Relaxed structures from a DFT study of gaseous Hf(SH)3; name: tris(sulfanyl)hafnium

They can include metastable forms and fragments. An ion may have rearranged or come apart. Learned potentials proposed many of the starting structures.

The neutral form of Hf(SH)3 (3 H, 1 Hf and 3 S atoms, doublet), relaxed in ωB97X-D3(BJ):
7
pbc="F F F"
Hf -0.193 -0.11 0.051
S 1.185 1.853 0.398
H 2.193 1.075 0.833
S 0.723 -2.3 0.456
H 0.97 -2.259 -0.878
S -2.557 0.211 -0.359
H -2.322 1.53 -0.5

The cation of Hf(SH)3 (3 H, 1 Hf and 3 S atoms, charge +1, singlet), relaxed in ωB97X-D3(BJ):
7
pbc="F F F"
Hf 0.148 0.106 -0.568
S 1.016 1.903 0.677
H 2.155 1.238 0.963
S 1.149 -1.949 -0.015
H 0.039 -2.648 -0.332
S -2.201 0.02 -0.516
H -2.305 1.33 -0.209

The anion of Hf(SH)3 (3 H, 1 Hf and 3 S atoms, charge -1, singlet), relaxed in ωB97X-D3(BJ):
7
pbc="F F F"
Hf 0.043 -0.451 -0.098
S 1.408 1.575 0.387
H 2.12 0.853 1.266
S 0.582 -2.166 1.25
H 0.429 -0.925 -1.884
S -2.39 0.039 -0.044
H -2.191 1.076 -0.878
